Relaxed structures from a DFT study of these cases:
- Zn in place of one Pd atom in the top plane of the Pd(100) surface
- Zn in place of one Pd atom 1.9 Å below the Pd(100) surface
- Zn in place of one Pd atom 3.9 Å below the Pd(100) surface

They can include metastable forms, forms that only their symmetry keeps from distorting, and reference structures, such as a clean host or a free molecule. Many lattices were held, and may come from another functional. Learned potentials proposed many of the starting structures, and made any amorphous part.

A slab (47 Pd and 1 Zn atoms), relaxed in rev-vdW-DF2 with the first 16 atoms held:
48
Lattice="7.8173 0 0 0 7.8173 0 0 0 23.3" pbc="T T F"
Pd 0 0 5.5
Pd 3.909 0 5.5
Pd 1.954 1.954 5.5
Pd 5.863 1.954 5.5
Pd 0 3.909 5.5
Pd 3.909 3.909 5.5
Pd 1.954 5.863 5.5
Pd 5.863 5.863 5.5
Pd 1.954 0 7.454
Pd 5.863 0 7.454
Pd 0 1.954 7.454
Pd 3.909 1.954 7.454
Pd 1.954 3.909 7.454
Pd 5.863 3.909 7.454
Pd 0 5.863 7.454
Pd 3.909 5.863 7.454
Pd 0 0 9.401
Pd 3.909 0 9.401
Pd 1.955 1.954 9.401
Pd 5.863 1.959 9.407
Pd 3.913 3.909 9.407
Pd 7.813 3.909 9.407
Pd 1.955 5.863 9.4
Pd 5.863 5.858 9.406
Pd 1.955 0 11.365
Pd 5.863 0 11.353
Pd 0.005 1.95 11.361
Pd 3.905 1.95 11.361
Pd 1.955 3.909 11.353
Pd 5.863 3.909 11.377
Pd 0.005 5.868 11.36
Pd 3.905 5.868 11.36
Pd 0.006 0 13.327
Pd 3.903 0 13.327
Pd 1.955 1.949 13.325
Pd 5.863 1.949 13.316
Pd 0.003 3.909 13.315
Pd 3.906 3.909 13.316
Pd 1.955 5.869 13.324
Pd 5.863 5.868 13.316
Zn 1.955 0 15.157
Pd 5.863 0 15.25
Pd 1.955 3.909 15.248
Pd 5.863 3.909 15.24
Pd 0.019 1.937 15.257
Pd 3.89 1.936 15.257
Pd 0.02 5.881 15.256
Pd 3.889 5.881 15.257

A slab (47 Pd and 1 Zn atoms), relaxed in rev-vdW-DF2 with the first 16 atoms held:
48
Lattice="7.8173 0 0 0 7.8173 0 0 0 23.3" pbc="T T F"
Pd 0 0 5.5
Pd 3.909 0 5.5
Pd 1.954 1.954 5.5
Pd 5.863 1.954 5.5
Pd 0 3.909 5.5
Pd 3.909 3.909 5.5
Pd 1.954 5.863 5.5
Pd 5.863 5.863 5.5
Pd 1.954 0 7.454
Pd 5.863 0 7.454
Pd 0 1.954 7.454
Pd 3.909 1.954 7.454
Pd 1.954 3.909 7.454
Pd 5.863 3.909 7.454
Pd 0 5.863 7.454
Pd 3.909 5.863 7.454
Pd 0 0 9.392
Pd 3.909 0 9.399
Pd 1.952 1.952 9.408
Pd 5.865 1.952 9.408
Pd 0 3.909 9.399
Pd 3.908 3.909 9.416
Pd 1.952 5.866 9.408
Pd 5.865 5.865 9.408
Pd 1.933 0.001 11.37
Pd 5.884 0.001 11.37
Pd 0 1.934 11.371
Pd 3.909 1.945 11.364
Pd 1.944 3.91 11.364
Pd 5.873 3.91 11.364
Pd 0 5.885 11.37
Pd 3.909 5.874 11.364
Pd 3.908 0.001 13.309
Zn 7.816 0.003 13.331
Pd 1.934 1.936 13.302
Pd 5.882 1.936 13.302
Pd 0 3.91 13.309
Pd 3.908 3.91 13.291
Pd 1.934 5.885 13.302
Pd 5.882 5.884 13.302
Pd 1.929 0.002 15.221
Pd 5.886 0.001 15.222
Pd 7.816 1.929 15.221
Pd 3.907 1.953 15.218
Pd 1.95 3.911 15.217
Pd 5.865 3.911 15.217
Pd 3.907 5.867 15.218
Pd 7.816 5.891 15.221

A slab (47 Pd and 1 Zn atoms), relaxed in rev-vdW-DF2 with the first 16 atoms held:
48
Lattice="7.8173 0 0 0 7.8173 0 0 0 23.3" pbc="T T F"
Pd 0 0 5.5
Pd 3.909 0 5.5
Pd 1.954 1.954 5.5
Pd 5.863 1.954 5.5
Pd 0 3.909 5.5
Pd 3.909 3.909 5.5
Pd 1.954 5.863 5.5
Pd 5.863 5.863 5.5
Pd 1.954 0 7.454
Pd 5.863 0 7.454
Pd 0 1.954 7.454
Pd 3.909 1.954 7.454
Pd 1.954 3.909 7.454
Pd 5.863 3.909 7.454
Pd 0 5.863 7.454
Pd 3.909 5.863 7.454
Pd 0.017 0 9.41
Pd 3.892 0 9.41
Pd 1.954 1.939 9.41
Pd 5.863 1.95 9.407
Pd 0.004 3.909 9.408
Pd 3.905 3.909 9.408
Pd 1.954 5.879 9.41
Pd 5.863 5.868 9.408
Pd 0.022 1.933 11.35
Pd 3.886 1.933 11.349
Pd 0.022 5.886 11.35
Pd 3.886 5.886 11.349
Zn 1.954 0.001 11.352
Pd 5.863 0 11.351
Pd 1.954 3.909 11.351
Pd 5.863 3.909 11.353
Pd 0.023 0.001 13.286
Pd 3.885 0.001 13.286
Pd 1.954 1.934 13.287
Pd 5.863 1.944 13.281
Pd 0.011 3.909 13.282
Pd 3.898 3.909 13.282
Pd 1.954 5.886 13.287
Pd 5.862 5.875 13.281
Pd 1.954 0.001 15.249
Pd 5.863 0 15.234
Pd 3.91 1.955 15.216
Pd 7.816 1.955 15.216
Pd 1.954 3.91 15.234
Pd 5.863 3.909 15.197
Pd 3.909 5.864 15.215
Pd 7.816 5.864 15.215
